Relaxed structures from a DFT study of Si at the Σ7 (321)[-111] symmetric tilt grain boundary in fcc Rh

They can include metastable forms and reference structures, such as a clean host or a free molecule. Learned potentials proposed many of the starting structures, and made any amorphous part.

A periodic cell (143 Rh and 1 Si atoms), relaxed in r2SCAN with the first 24 atoms held:
144
Lattice="8.7772 -4.1051 0 2.1943 8.2103 0 0 0 24.8754" pbc="T T T"
Rh 4.859 -0.434 0.525
Rh 2.664 3.671 0.525
Rh 9.247 3.671 0.525
Rh 2.851 1.184 0.847
Rh 9.433 1.184 0.847
Rh 7.239 5.289 0.847
Rh 9.316 -1.677 1.377
Rh 7.122 2.428 1.377
Rh 4.928 6.534 1.377
Rh 0.515 -0.152 1.903
Rh 7.097 -0.152 1.903
Rh 4.903 3.953 1.903
Rh 3.806 -0.152 22.973
Rh 1.611 3.953 22.973
Rh 8.194 3.953 22.973
Rh 6.025 -1.676 23.498
Rh 3.831 2.429 23.498
Rh 10.413 2.429 23.498
Rh 8.336 -2.921 24.029
Rh 6.142 1.184 24.029
Rh 3.947 5.289 24.029
Rh 1.568 -0.434 24.351
Rh 8.15 -0.434 24.351
Rh 5.956 3.671 24.351
Rh 7.131 -2.773 2.428
Rh 4.937 1.332 2.429
Rh 2.743 5.436 2.431
Rh 4.92 -1.33 2.948
Rh 2.727 2.774 2.948
Rh 9.31 2.775 2.949
Rh 2.724 0.141 3.416
Rh 9.305 0.141 3.413
Rh 7.111 4.249 3.414
Rh 0.538 1.615 3.94
Rh 7.121 1.617 3.939
Rh 4.927 5.723 3.947
Rh 7.121 -1.026 4.446
Rh 4.925 3.08 4.447
Rh 2.732 7.183 4.453
Rh 4.926 0.437 4.973
Rh 2.731 4.537 4.973
Rh 9.313 4.541 4.971
Rh 4.923 -2.205 5.476
Rh 2.729 1.896 5.473
Rh 9.311 1.892 5.473
Rh 2.724 -0.731 5.973
Rh 9.304 -0.739 5.963
Rh 7.107 3.366 5.958
Rh 0.532 0.743 6.491
Rh 7.117 0.743 6.492
Rh 4.918 4.848 6.497
Rh 7.106 -1.893 6.976
Rh 4.909 2.214 6.985
Rh 2.72 6.315 6.972
Rh 4.918 -0.425 7.492
Rh 2.714 3.667 7.493
Rh 9.3 3.664 7.48
Rh 2.717 1.03 8.013
Rh 9.296 1.019 8.017
Rh 7.101 5.134 8.002
Rh 9.297 -1.608 8.515
Rh 7.101 2.49 8.513
Rh 4.908 6.592 8.525
Rh 0.534 -0.153 9.028
Rh 7.106 -0.136 9.037
Rh 4.91 3.963 9.038
Rh 7.11 -2.775 9.495
Rh 4.903 1.361 9.528
Rh 2.706 5.425 9.523
Rh 4.908 -1.318 10.025
Rh 9.292 2.77 10.018
Rh 2.686 2.795 10.08
Rh 2.745 0.137 10.545
Rh 7.132 4.257 10.527
Rh 9.324 0.141 10.59
Rh 0.505 1.633 11.04
Rh 7.111 1.695 11.086
Rh 4.918 5.741 11.093
Rh 7 -1.174 11.6
Rh 2.604 7.022 11.594
Rh 4.745 2.99 11.663
Rh 4.992 0.453 11.916
Rh 9.36 4.541 11.909
Si 2.882 4.634 11.896
Rh 1.741 0.447 12.946
Rh 8.3 0.444 12.975
Rh 6.205 4.548 12.96
Rh 1.636 3.013 13.084
Rh 3.75 -1.191 13.289
Rh 8.157 2.911 13.315
Rh 6.08 -2.417 13.837
Rh 1.707 5.74 13.754
Rh 3.862 1.632 13.856
Rh 3.913 4.251 14.249
Rh 6.087 0.156 14.334
Rh 10.477 4.251 14.309
Rh 8.272 -1.327 14.849
Rh 3.851 6.884 14.845
Rh 6.054 2.775 14.859
Rh 1.668 1.337 15.351
Rh 8.265 1.315 15.393
Rh 6.063 5.434 15.384
Rh 1.7 3.958 15.806
Rh 8.261 3.958 15.849
Rh 3.869 -0.145 15.85
Rh 6.063 -1.61 16.373
Rh 3.858 2.49 16.368
Rh 10.444 2.489 16.356
Rh 8.248 -3.082 16.861
Rh 6.051 1.026 16.876
Rh 3.857 5.126 16.854
Rh 1.658 -0.436 17.389
Rh 8.25 -0.439 17.394
Rh 6.045 3.668 17.4
Rh 1.657 2.208 17.892
Rh 8.242 2.207 17.902
Rh 6.052 6.313 17.898
Rh 3.859 0.741 18.383
Rh 1.669 4.84 18.366
Rh 8.25 4.843 18.385
Rh 6.046 -0.742 18.924
Rh 3.847 3.366 18.918
Rh 10.431 3.361 18.913
Rh 8.246 -2.214 19.401
Rh 6.05 1.893 19.408
Rh 3.856 6.002 19.393
Rh 1.659 0.435 19.901
Rh 8.244 0.431 19.904
Rh 6.047 4.539 19.907
Rh 3.852 -1.024 20.428
Rh 1.658 3.079 20.428
Rh 8.24 3.078 20.431
Rh 6.041 -2.493 20.939
Rh 3.845 1.613 20.936
Rh 1.653 5.715 20.93
Rh 6.029 0.141 21.466
Rh 3.834 4.247 21.463
Rh 10.417 4.242 21.461
Rh 8.226 -1.332 21.925
Rh 6.029 2.775 21.927
Rh 3.836 6.879 21.921
Rh 1.652 1.33 22.446
Rh 8.237 1.331 22.446
Rh 6.041 5.438 22.448

A periodic cell (144 Rh and 1 Si atoms), relaxed in r2SCAN with the first 24 atoms held:
145
Lattice="8.7772 -4.1051 0 2.1943 8.2103 0 0 0 24.8754" pbc="T T T"
Rh 4.859 -0.434 0.525
Rh 2.664 3.671 0.525
Rh 9.247 3.671 0.525
Rh 2.851 1.184 0.847
Rh 9.433 1.184 0.847
Rh 7.239 5.289 0.847
Rh 9.316 -1.677 1.377
Rh 7.122 2.428 1.377
Rh 4.928 6.534 1.377
Rh 0.515 -0.152 1.903
Rh 7.097 -0.152 1.903
Rh 4.903 3.953 1.903
Rh 3.806 -0.152 22.973
Rh 1.611 3.953 22.973
Rh 8.194 3.953 22.973
Rh 6.025 -1.676 23.498
Rh 3.831 2.429 23.498
Rh 10.413 2.429 23.498
Rh 8.336 -2.921 24.029
Rh 6.142 1.184 24.029
Rh 3.947 5.289 24.029
Rh 1.568 -0.434 24.351
Rh 8.15 -0.434 24.351
Rh 5.956 3.671 24.351
Rh 7.14 -2.766 2.405
Rh 4.945 1.337 2.414
Rh 2.752 5.44 2.412
Rh 4.933 -1.326 2.939
Rh 2.739 2.776 2.936
Rh 9.322 2.774 2.932
Rh 2.739 0.144 3.395
Rh 9.322 0.144 3.393
Rh 7.125 4.252 3.39
Rh 0.559 1.619 3.91
Rh 7.138 1.619 3.92
Rh 4.945 5.722 3.923
Rh 7.143 -1.017 4.424
Rh 4.948 3.084 4.427
Rh 2.756 7.187 4.423
Rh 4.951 0.442 4.95
Rh 2.76 4.543 4.947
Rh 9.34 4.557 4.914
Rh 4.952 -2.203 5.448
Rh 2.759 1.898 5.443
Rh 9.341 1.896 5.435
Rh 2.754 -0.737 5.93
Rh 9.335 -0.738 5.923
Rh 7.138 3.377 5.92
Rh 0.576 0.743 6.445
Rh 7.15 0.749 6.461
Rh 4.959 4.852 6.469
Rh 7.143 -1.883 6.942
Rh 4.953 2.22 6.948
Rh 2.755 6.317 6.942
Rh 4.952 -0.428 7.45
Rh 2.758 3.669 7.444
Rh 9.342 3.7 7.372
Rh 9.346 1.023 7.944
Rh 2.769 1.034 7.969
Rh 7.149 5.14 7.974
Rh 9.354 -1.621 8.451
Rh 7.145 2.511 8.454
Rh 4.961 6.606 8.478
Rh 0.596 -0.125 8.957
Rh 7.163 -0.134 8.993
Rh 4.969 3.971 9.012
Rh 7.165 -2.766 9.452
Rh 4.973 1.34 9.462
Rh 2.785 5.421 9.45
Rh 9.337 2.837 9.847
Rh 4.955 -1.317 9.985
Rh 2.766 2.779 9.991
Rh 9.349 0.103 10.503
Rh 2.824 0.182 10.523
Rh 7.168 4.281 10.531
Rh 0.595 1.662 11.047
Rh 7.158 1.691 11.026
Rh 4.99 5.794 11.038
Rh 7.026 -1.191 11.54
Rh 2.78 7.136 11.453
Rh 4.861 2.914 11.568
Rh 5.052 0.43 11.912
Si 9.534 1.959 11.939
Rh 2.867 4.549 11.906
Rh 9.413 4.552 11.896
Rh 8.214 0.34 13.024
Rh 1.743 0.456 12.992
Rh 6.083 4.541 12.977
Rh 3.742 -1.17 13.307
Rh 1.557 2.94 13.329
Rh 8.102 3.017 13.439
Rh 6.051 -2.444 13.818
Rh 3.868 1.669 13.821
Rh 1.718 5.694 13.984
Rh 6.025 0.141 14.393
Rh 3.863 4.238 14.361
Rh 10.446 4.253 14.36
Rh 8.218 -1.358 14.922
Rh 6.005 2.763 14.91
Rh 3.84 6.888 14.892
Rh 1.649 1.314 15.418
Rh 8.21 1.302 15.449
Rh 6.037 5.427 15.401
Rh 3.835 -0.15 15.882
Rh 1.632 3.925 15.917
Rh 8.229 3.96 15.91
Rh 6.023 -1.624 16.403
Rh 3.826 2.483 16.409
Rh 10.409 2.493 16.427
Rh 8.221 -3.097 16.92
Rh 6.02 1.018 16.913
Rh 3.832 5.124 16.901
Rh 8.215 -0.45 17.445
Rh 1.636 -0.444 17.435
Rh 6.02 3.667 17.43
Rh 1.635 2.196 17.942
Rh 8.218 2.207 17.941
Rh 6.023 6.309 17.925
Rh 3.836 0.733 18.415
Rh 1.646 4.839 18.42
Rh 8.226 4.843 18.422
Rh 6.021 -0.747 18.947
Rh 3.83 3.36 18.945
Rh 10.413 3.358 18.963
Rh 8.226 -2.22 19.437
Rh 6.031 1.89 19.43
Rh 3.838 5.993 19.429
Rh 1.642 0.426 19.937
Rh 8.225 0.43 19.934
Rh 6.032 4.537 19.929
Rh 3.836 -1.031 20.45
Rh 1.643 3.074 20.452
Rh 8.225 3.076 20.455
Rh 6.027 -2.494 20.959
Rh 3.834 1.61 20.953
Rh 1.64 5.713 20.957
Rh 6.02 0.139 21.478
Rh 3.826 4.242 21.479
Rh 10.409 4.244 21.488
Rh 8.216 -1.332 21.94
Rh 6.021 2.773 21.939
Rh 3.827 6.875 21.941
Rh 1.649 1.331 22.465
Rh 8.231 1.332 22.464
Rh 6.035 5.437 22.463

A periodic cell (143 Rh and 1 Si atoms), relaxed in r2SCAN with the first 24 atoms held:
144
Lattice="8.7772 -4.1051 0 2.1943 8.2103 0 0 0 24.8754" pbc="T T T"
Rh 4.859 -0.434 0.525
Rh 2.664 3.671 0.525
Rh 9.247 3.671 0.525
Rh 2.851 1.184 0.847
Rh 9.433 1.184 0.847
Rh 7.239 5.289 0.847
Rh 9.316 -1.677 1.377
Rh 7.122 2.428 1.377
Rh 4.928 6.534 1.377
Rh 0.515 -0.152 1.903
Rh 7.097 -0.152 1.903
Rh 4.903 3.953 1.903
Rh 3.806 -0.152 22.973
Rh 1.611 3.953 22.973
Rh 8.194 3.953 22.973
Rh 6.025 -1.676 23.498
Rh 3.831 2.429 23.498
Rh 10.413 2.429 23.498
Rh 8.336 -2.921 24.029
Rh 6.142 1.184 24.029
Rh 3.947 5.289 24.029
Rh 1.568 -0.434 24.351
Rh 8.15 -0.434 24.351
Rh 5.956 3.671 24.351
Rh 7.137 -2.767 2.421
Rh 4.944 1.338 2.423
Rh 2.75 5.445 2.421
Rh 4.931 -1.324 2.948
Rh 2.739 2.783 2.945
Rh 9.32 2.782 2.946
Rh 2.736 0.152 3.409
Rh 9.318 0.151 3.404
Rh 7.124 4.256 3.407
Rh 0.552 1.625 3.929
Rh 7.136 1.625 3.937
Rh 4.942 5.731 3.939
Rh 7.138 -1.014 4.443
Rh 4.946 3.093 4.443
Rh 2.751 7.197 4.438
Rh 4.946 0.45 4.966
Rh 2.754 4.556 4.961
Rh 9.333 4.554 4.963
Rh 4.947 -2.195 5.472
Rh 2.758 1.915 5.467
Rh 9.337 1.911 5.467
Rh 9.329 -0.723 5.943
Rh 2.743 -0.72 5.954
Rh 7.135 3.382 5.95
Rh 0.561 0.768 6.467
Rh 7.145 0.757 6.487
Rh 4.952 4.866 6.495
Rh 7.137 -1.876 6.972
Rh 4.949 2.234 6.976
Rh 2.748 6.342 6.966
Rh 4.942 -0.414 7.478
Rh 2.753 3.684 7.461
Rh 9.336 3.691 7.471
Rh 2.75 1.055 7.994
Rh 9.335 1.052 7.99
Rh 7.145 5.146 8.009
Rh 9.334 -1.579 8.493
Rh 7.134 2.511 8.502
Rh 4.953 6.62 8.5
Rh 0.581 -0.11 9.044
Rh 7.152 -0.117 9.038
Rh 4.973 3.996 9.057
Rh 7.154 -2.752 9.5
Rh 4.959 1.37 9.497
Rh 2.757 5.462 9.48
Rh 4.944 -1.308 10.012
Rh 2.75 2.835 10.014
Rh 9.343 2.787 10.004
Rh 2.789 0.192 10.52
Rh 9.359 0.191 10.541
Rh 7.218 4.28 10.574
Rh 0.586 1.751 11.028
Rh 7.135 1.699 11.063
Rh 4.945 5.843 11.076
Si 2.692 7.064 11.37
Rh 7 -1.231 11.629
Rh 4.793 2.939 11.618
Rh 5.024 0.442 11.909
Rh 9.567 4.459 11.92
Rh 2.788 4.668 11.931
Rh 1.629 0.302 12.88
Rh 8.289 0.421 12.952
Rh 6.101 4.545 12.958
Rh 3.756 -1.173 13.325
Rh 1.542 2.891 13.26
Rh 8.109 2.92 13.28
Rh 6.06 -2.485 13.798
Rh 3.811 1.622 13.804
Rh 1.615 5.731 13.884
Rh 6.05 0.117 14.329
Rh 3.849 4.228 14.32
Rh 10.427 4.204 14.393
Rh 8.227 -1.36 14.845
Rh 6.003 2.747 14.842
Rh 3.824 6.846 14.864
Rh 1.635 1.292 15.356
Rh 8.214 1.303 15.38
Rh 6.03 5.409 15.383
Rh 3.837 -0.162 15.855
Rh 1.639 3.931 15.855
Rh 8.21 3.932 15.855
Rh 6.028 -1.639 16.362
Rh 3.821 2.463 16.358
Rh 10.412 2.462 16.396
Rh 8.214 -3.102 16.881
Rh 6.018 1.005 16.873
Rh 3.828 5.099 16.88
Rh 1.631 -0.456 17.401
Rh 8.214 -0.455 17.399
Rh 6.015 3.646 17.399
Rh 1.632 2.192 17.894
Rh 8.212 2.188 17.907
Rh 6.021 6.295 17.902
Rh 3.833 0.722 18.387
Rh 1.643 4.825 18.396
Rh 8.223 4.827 18.388
Rh 6.021 -0.758 18.916
Rh 3.826 3.345 18.922
Rh 10.409 3.351 18.931
Rh 8.223 -2.226 19.407
Rh 6.028 1.877 19.407
Rh 3.837 5.983 19.409
Rh 1.642 0.419 19.91
Rh 8.223 0.419 19.91
Rh 6.031 4.525 19.908
Rh 3.836 -1.036 20.433
Rh 1.64 3.062 20.43
Rh 8.223 3.068 20.435
Rh 6.028 -2.501 20.938
Rh 3.833 1.604 20.94
Rh 1.639 5.707 20.94
Rh 6.017 0.132 21.464
Rh 3.823 4.237 21.465
Rh 10.406 4.239 21.469
Rh 8.215 -1.337 21.931
Rh 6.02 2.767 21.929
Rh 3.826 6.871 21.93
Rh 8.229 1.327 22.449
Rh 6.036 5.432 22.448
Rh 1.647 1.327 22.451

A periodic cell (143 Rh and 1 Si atoms), relaxed in r2SCAN with the first 24 atoms held:
144
Lattice="8.7772 -4.1051 0 2.1943 8.2103 0 0 0 24.8754" pbc="T T T"
Rh 4.859 -0.434 0.525
Rh 2.664 3.671 0.525
Rh 9.247 3.671 0.525
Rh 2.851 1.184 0.847
Rh 9.433 1.184 0.847
Rh 7.239 5.289 0.847
Rh 9.316 -1.677 1.377
Rh 7.122 2.428 1.377
Rh 4.928 6.534 1.377
Rh 0.515 -0.152 1.903
Rh 7.097 -0.152 1.903
Rh 4.903 3.953 1.903
Rh 3.806 -0.152 22.973
Rh 1.611 3.953 22.973
Rh 8.194 3.953 22.973
Rh 6.025 -1.676 23.498
Rh 3.831 2.429 23.498
Rh 10.413 2.429 23.498
Rh 8.336 -2.921 24.029
Rh 6.142 1.184 24.029
Rh 3.947 5.289 24.029
Rh 1.568 -0.434 24.351
Rh 8.15 -0.434 24.351
Rh 5.956 3.671 24.351
Rh 7.142 -2.778 2.428
Rh 4.947 1.331 2.424
Rh 2.754 5.434 2.425
Rh 4.939 -1.336 2.948
Rh 2.743 2.771 2.951
Rh 9.325 2.768 2.952
Rh 2.741 0.134 3.406
Rh 9.324 0.132 3.405
Rh 7.13 4.237 3.408
Rh 0.562 1.603 3.936
Rh 7.144 1.605 3.936
Rh 4.951 5.71 3.934
Rh 7.148 -1.035 4.442
Rh 4.957 3.067 4.444
Rh 2.76 7.173 4.442
Rh 4.958 0.422 4.967
Rh 2.768 4.527 4.967
Rh 9.347 4.526 4.972
Rh 4.96 -2.225 5.465
Rh 2.764 1.878 5.47
Rh 9.348 1.878 5.473
Rh 2.757 -0.757 5.948
Rh 9.346 -0.748 5.933
Rh 7.15 3.346 5.951
Rh 0.577 0.715 6.49
Rh 7.164 0.721 6.496
Rh 4.975 4.828 6.492
Rh 7.158 -1.914 6.965
Rh 4.964 2.191 6.975
Rh 2.763 6.277 6.967
Rh 4.959 -0.461 7.474
Rh 2.775 3.646 7.474
Rh 9.359 3.644 7.478
Rh 2.773 0.998 7.996
Rh 9.361 0.994 8.022
Rh 7.155 5.106 8.004
Rh 9.353 -1.64 8.492
Rh 7.182 2.476 8.516
Rh 4.966 6.578 8.5
Rh 7.179 -0.167 9.025
Rh 5.007 3.939 9.034
Rh 0.596 -0.165 9.061
Rh 7.17 -2.801 9.473
Rh 4.984 1.299 9.49
Rh 2.784 5.378 9.494
Rh 4.971 -1.352 10.017
Rh 2.78 2.725 10.017
Rh 9.371 2.75 10.041
Rh 2.795 0.137 10.564
Rh 7.252 4.251 10.603
Rh 9.377 0.005 10.651
Si 0.665 1.622 10.837
Rh 7.178 1.647 11.036
Rh 4.989 5.748 11.021
Rh 7.078 -1.155 11.556
Rh 4.884 2.887 11.589
Rh 2.693 6.935 11.591
Rh 5.061 0.416 11.93
Rh 2.894 4.496 11.917
Rh 9.638 4.592 11.909
Rh 1.551 0.594 12.853
Rh 8.253 0.496 13.001
Rh 6.074 4.568 12.968
Rh 3.641 -1.135 13.252
Rh 8.129 3.014 13.256
Rh 1.516 3.059 13.367
Rh 6.023 -2.402 13.747
Rh 3.784 1.674 13.778
Rh 1.639 5.812 13.788
Rh 3.839 4.279 14.349
Rh 6.017 0.176 14.352
Rh 10.386 4.282 14.394
Rh 5.992 2.794 14.843
Rh 3.783 6.925 14.843
Rh 8.169 -1.298 14.873
Rh 1.607 1.359 15.357
Rh 8.193 1.37 15.386
Rh 6 5.475 15.362
Rh 3.802 -0.115 15.834
Rh 8.19 3.994 15.845
Rh 1.617 3.994 15.864
Rh 5.991 -1.59 16.365
Rh 3.806 2.507 16.358
Rh 10.384 2.517 16.372
Rh 8.19 -3.052 16.887
Rh 5.998 1.051 16.875
Rh 3.807 5.163 16.87
Rh 1.611 -0.41 17.394
Rh 8.192 -0.409 17.405
Rh 5.999 3.695 17.391
Rh 1.615 2.229 17.901
Rh 8.194 2.234 17.907
Rh 6.001 6.338 17.896
Rh 3.82 0.759 18.383
Rh 1.626 4.864 18.384
Rh 8.204 4.865 18.387
Rh 6.003 -0.724 18.917
Rh 3.811 3.385 18.91
Rh 10.393 3.38 18.922
Rh 8.209 -2.194 19.41
Rh 6.014 1.913 19.405
Rh 3.821 6.015 19.407
Rh 1.629 0.447 19.907
Rh 8.213 0.45 19.909
Rh 6.018 4.553 19.905
Rh 3.824 -1.015 20.431
Rh 1.631 3.089 20.431
Rh 8.213 3.091 20.436
Rh 6.018 -2.48 20.938
Rh 3.825 1.624 20.935
Rh 1.63 5.729 20.942
Rh 6.011 0.149 21.462
Rh 3.817 4.254 21.462
Rh 10.4 4.254 21.465
Rh 8.21 -1.323 21.93
Rh 6.015 2.781 21.929
Rh 3.822 6.886 21.929
Rh 1.644 1.335 22.448
Rh 6.032 5.44 22.448
Rh 8.226 1.336 22.451

A periodic cell (143 Rh and 1 Si atoms), relaxed in r2SCAN with the first 24 atoms held:
144
Lattice="8.7772 -4.1051 0 2.1943 8.2103 0 0 0 24.8754" pbc="T T T"
Rh 4.859 -0.434 0.525
Rh 2.664 3.671 0.525
Rh 9.247 3.671 0.525
Rh 2.851 1.184 0.847
Rh 9.433 1.184 0.847
Rh 7.239 5.289 0.847
Rh 9.316 -1.677 1.377
Rh 7.122 2.428 1.377
Rh 4.928 6.534 1.377
Rh 0.515 -0.152 1.903
Rh 7.097 -0.152 1.903
Rh 4.903 3.953 1.903
Rh 3.806 -0.152 22.973
Rh 1.611 3.953 22.973
Rh 8.194 3.953 22.973
Rh 6.025 -1.676 23.498
Rh 3.831 2.429 23.498
Rh 10.413 2.429 23.498
Rh 8.336 -2.921 24.029
Rh 6.142 1.184 24.029
Rh 3.947 5.289 24.029
Rh 1.568 -0.434 24.351
Rh 8.15 -0.434 24.351
Rh 5.956 3.671 24.351
Rh 7.131 -2.772 2.428
Rh 4.937 1.333 2.426
Rh 2.744 5.442 2.425
Rh 4.924 -1.329 2.949
Rh 2.727 2.779 2.947
Rh 9.31 2.778 2.949
Rh 2.725 0.145 3.408
Rh 9.305 0.144 3.409
Rh 7.111 4.247 3.412
Rh 0.537 1.62 3.935
Rh 7.12 1.617 3.939
Rh 4.928 5.722 3.937
Rh 7.124 -1.022 4.45
Rh 4.926 3.082 4.444
Rh 2.737 7.192 4.445
Rh 4.928 0.438 4.968
Rh 2.731 4.55 4.968
Rh 9.315 4.546 4.973
Rh 4.927 -2.208 5.469
Rh 2.727 1.9 5.468
Rh 9.312 1.907 5.458
Rh 2.726 -0.736 5.954
Rh 9.301 -0.735 5.958
Rh 7.11 3.365 5.962
Rh 0.531 0.737 6.483
Rh 7.119 0.741 6.498
Rh 4.925 4.853 6.493
Rh 7.111 -1.882 6.986
Rh 4.913 2.213 6.977
Rh 2.714 6.329 6.975
Rh 4.903 -0.434 7.478
Rh 2.722 3.68 7.466
Rh 9.302 3.676 7.492
Rh 2.711 1.036 7.996
Rh 9.305 1.023 8.006
Rh 7.113 5.143 8.001
Rh 9.299 -1.593 8.516
Rh 7.106 2.493 8.507
Rh 4.908 6.612 8.507
Rh 0.519 -0.116 9.045
Rh 4.928 3.975 9.039
Rh 7.14 -0.13 9.101
Rh 7.106 -2.754 9.518
Rh 4.924 1.34 9.498
Rh 2.723 5.449 9.486
Rh 4.876 -1.326 10.023
Rh 9.284 2.73 10.042
Rh 2.709 2.799 9.979
Si 9.305 0.16 10.447
Rh 2.72 0.176 10.524
Rh 7.145 4.261 10.541
Rh 7.1 1.69 11.079
Rh 0.509 1.81 11.088
Rh 4.899 5.771 11.077
Rh 4.757 2.948 11.603
Rh 2.617 7.05 11.59
Rh 6.9 -1.206 11.662
Rh 4.948 0.452 11.902
Rh 9.399 4.532 11.928
Rh 2.68 4.555 11.881
Rh 8.452 0.391 12.817
Rh 1.736 0.435 12.95
Rh 6.128 4.521 12.951
Rh 3.736 -1.208 13.281
Rh 1.612 2.892 13.349
Rh 8.123 2.869 13.263
Rh 6.045 -2.459 13.845
Rh 3.875 1.653 13.841
Rh 1.681 5.801 13.864
Rh 6.12 0.137 14.282
Rh 3.887 4.249 14.312
Rh 10.48 4.256 14.341
Rh 8.261 -1.336 14.833
Rh 6.055 2.758 14.86
Rh 3.863 6.873 14.866
Rh 1.685 1.308 15.399
Rh 8.262 1.313 15.362
Rh 6.061 5.42 15.383
Rh 3.887 -0.157 15.84
Rh 8.259 3.947 15.84
Rh 1.677 3.955 15.858
Rh 6.065 -1.619 16.364
Rh 3.866 2.485 16.375
Rh 10.444 2.489 16.379
Rh 8.247 -3.084 16.874
Rh 6.056 1.011 16.863
Rh 3.857 5.12 16.876
Rh 1.667 -0.445 17.405
Rh 8.244 -0.445 17.392
Rh 6.049 3.659 17.4
Rh 1.658 2.203 17.908
Rh 8.24 2.198 17.895
Rh 6.049 6.304 17.903
Rh 3.863 0.733 18.384
Rh 1.665 4.839 18.389
Rh 8.25 4.838 18.381
Rh 6.044 -0.748 18.919
Rh 3.849 3.357 18.926
Rh 10.433 3.36 18.924
Rh 8.244 -2.217 19.408
Rh 6.05 1.885 19.403
Rh 3.856 5.991 19.408
Rh 1.661 0.428 19.91
Rh 8.243 0.427 19.906
Rh 6.049 4.533 19.908
Rh 3.853 -1.031 20.432
Rh 1.657 3.074 20.434
Rh 8.241 3.073 20.425
Rh 6.041 -2.498 20.937
Rh 3.848 1.607 20.939
Rh 1.653 5.715 20.939
Rh 6.029 0.137 21.465
Rh 3.835 4.242 21.468
Rh 10.417 4.243 21.467
Rh 8.224 -1.333 21.928
Rh 6.031 2.771 21.925
Rh 3.836 6.877 21.928
Rh 1.653 1.33 22.449
Rh 8.235 1.33 22.447
Rh 6.042 5.435 22.449

A periodic cell (143 Rh and 1 Si atoms), relaxed in r2SCAN with the first 24 atoms held:
144
Lattice="8.7772 -4.1051 0 2.1943 8.2103 0 0 0 24.8754" pbc="T T T"
Rh 4.859 -0.434 0.525
Rh 2.664 3.671 0.525
Rh 9.247 3.671 0.525
Rh 2.851 1.184 0.847
Rh 9.433 1.184 0.847
Rh 7.239 5.289 0.847
Rh 9.316 -1.677 1.377
Rh 7.122 2.428 1.377
Rh 4.928 6.534 1.377
Rh 0.515 -0.152 1.903
Rh 7.097 -0.152 1.903
Rh 4.903 3.953 1.903
Rh 3.806 -0.152 22.973
Rh 1.611 3.953 22.973
Rh 8.194 3.953 22.973
Rh 6.025 -1.676 23.498
Rh 3.831 2.429 23.498
Rh 10.413 2.429 23.498
Rh 8.336 -2.921 24.029
Rh 6.142 1.184 24.029
Rh 3.947 5.289 24.029
Rh 1.568 -0.434 24.351
Rh 8.15 -0.434 24.351
Rh 5.956 3.671 24.351
Rh 7.137 -2.771 2.424
Rh 4.942 1.335 2.425
Rh 2.748 5.439 2.428
Rh 4.931 -1.328 2.946
Rh 2.735 2.774 2.947
Rh 9.316 2.777 2.946
Rh 2.732 0.144 3.406
Rh 9.313 0.142 3.405
Rh 7.122 4.248 3.409
Rh 0.552 1.618 3.94
Rh 7.132 1.617 3.938
Rh 4.944 5.728 3.94
Rh 7.135 -1.022 4.441
Rh 4.939 3.085 4.447
Rh 2.747 7.19 4.441
Rh 2.75 4.551 4.947
Rh 4.939 0.44 4.969
Rh 9.333 4.541 4.965
Rh 4.948 -2.206 5.469
Rh 2.747 1.902 5.473
Rh 9.333 1.894 5.467
Rh 2.737 -0.74 5.952
Rh 9.324 -0.738 5.951
Rh 7.129 3.367 5.956
Rh 0.56 0.747 6.489
Rh 7.139 0.741 6.494
Rh 4.946 4.853 6.495
Rh 7.124 -1.895 6.971
Rh 4.939 2.215 6.969
Rh 2.745 6.319 6.971
Rh 4.932 -0.433 7.473
Rh 2.744 3.674 7.49
Rh 9.331 3.674 7.476
Rh 9.324 1.034 7.992
Rh 2.749 1.059 8.022
Rh 7.139 5.142 8
Rh 9.34 -1.598 8.514
Rh 7.134 2.498 8.51
Rh 4.939 6.608 8.508
Rh 0.567 -0.132 9.04
Rh 7.145 -0.137 9.036
Rh 4.935 3.957 9.034
Rh 7.157 -2.766 9.495
Rh 4.948 1.333 9.495
Rh 2.751 5.419 9.491
Si 2.716 2.793 9.945
Rh 4.935 -1.326 10.012
Rh 9.32 2.779 10.013
Rh 9.367 0.154 10.528
Rh 7.173 4.261 10.542
Rh 2.78 0.209 10.552
Rh 0.622 1.696 11.049
Rh 7.131 1.696 11.066
Rh 4.945 5.8 11.053
Rh 4.725 2.895 11.542
Rh 7.029 -1.197 11.589
Rh 2.627 7.003 11.598
Rh 5.037 0.423 11.925
Rh 2.815 4.5 11.884
Rh 9.439 4.536 11.911
Rh 6.089 4.504 12.934
Rh 1.714 0.415 12.973
Rh 8.305 0.428 12.954
Rh 3.717 -1.214 13.265
Rh 1.533 2.915 13.303
Rh 8.124 2.926 13.279
Rh 6.036 -2.451 13.806
Rh 3.841 1.65 13.821
Rh 1.653 5.759 13.807
Rh 6.062 0.136 14.335
Rh 3.861 4.236 14.329
Rh 10.445 4.239 14.344
Rh 8.214 -1.344 14.858
Rh 6.022 2.759 14.854
Rh 3.829 6.86 14.86
Rh 1.646 1.319 15.387
Rh 8.229 1.323 15.376
Rh 6.035 5.416 15.369
Rh 3.845 -0.158 15.844
Rh 8.232 3.953 15.846
Rh 1.648 3.953 15.851
Rh 6.027 -1.626 16.367
Rh 3.835 2.477 16.371
Rh 10.418 2.479 16.372
Rh 8.22 -3.089 16.878
Rh 6.027 1.015 16.873
Rh 3.832 5.118 16.877
Rh 1.637 -0.445 17.401
Rh 8.218 -0.445 17.4
Rh 6.024 3.661 17.399
Rh 1.637 2.2 17.906
Rh 8.219 2.201 17.901
Rh 6.025 6.303 17.897
Rh 3.841 0.731 18.386
Rh 1.646 4.836 18.388
Rh 8.228 4.837 18.386
Rh 6.024 -0.749 18.921
Rh 3.83 3.356 18.923
Rh 10.413 3.356 18.923
Rh 8.227 -2.218 19.407
Rh 6.034 1.887 19.406
Rh 3.839 5.991 19.407
Rh 1.645 0.427 19.909
Rh 8.228 0.428 19.908
Rh 6.034 4.532 19.908
Rh 3.838 -1.032 20.431
Rh 1.644 3.073 20.434
Rh 8.227 3.074 20.432
Rh 6.03 -2.496 20.938
Rh 3.836 1.608 20.938
Rh 1.641 5.714 20.939
Rh 6.02 0.136 21.465
Rh 3.826 4.242 21.467
Rh 10.409 4.242 21.465
Rh 8.217 -1.333 21.929
Rh 6.023 2.771 21.928
Rh 3.828 6.876 21.928
Rh 1.648 1.329 22.449
Rh 8.23 1.33 22.449
Rh 6.036 5.434 22.449
